Relaxed crystal structures

Ti4PN3 (P63/mmc), relaxed in r2SCAN:
{"group": "P6_3/mmc", "cell": {"a": 3.06, "c": 21.176}, "sites": [["Ti", "4e", 0, 0, 0.1679], ["Ti", "4f", "1/3", "2/3", 0.0588], ["P", "2c", "1/3", "2/3", 0.25], ["N", "2a", 0, 0, 0], ["N", "4f", "1/3", "2/3", 0.6135]]}
